Relaxed surfaces of NiPd2Te3Se3 (P31m)

Miller indices refer to the conventional cell with roughly a = 6.7 Å, c = 5.0 Å. A slab's termination, or an adsorbate's site, needn't be the most stable one. Unless it was free, the lattice is the bulk crystal's, which may come from another functional.

A (0001) slab (3 Ni, 6 Pd, 9 Se and 9 Te atoms), relaxed in r2SCAN+rVV10 with the first 9 atoms held:
27
Lattice="6.6693 0 0 -3.3347 5.7758 0 0 0 26.868" pbc="T T F"
Se 4.556 0 12.128
Se 1.057 1.831 12.128
Se -2.278 3.945 12.128
Ni 0 0 13.355
Pd 3.335 1.925 13.353
Pd 0 3.851 13.353
Te 2.142 0 14.74
Te -1.071 1.855 14.74
Te 2.264 3.921 14.74
Se 4.568 0 7.166
Se 1.051 1.82 7.166
Se -2.284 3.956 7.166
Ni 0 0 8.391
Pd 3.335 1.925 8.363
Pd 0 3.851 8.363
Te 2.15 0 9.712
Te -1.075 1.862 9.712
Te 2.26 3.914 9.712
Se 4.535 0 17.115
Se 1.067 1.848 17.115
Se -2.268 3.928 17.115
Ni 0 0 18.312
Pd 3.335 1.925 18.353
Pd 0 3.851 18.353
Te 2.117 0 19.746
Te -1.058 1.833 19.746
Te 2.276 3.943 19.746
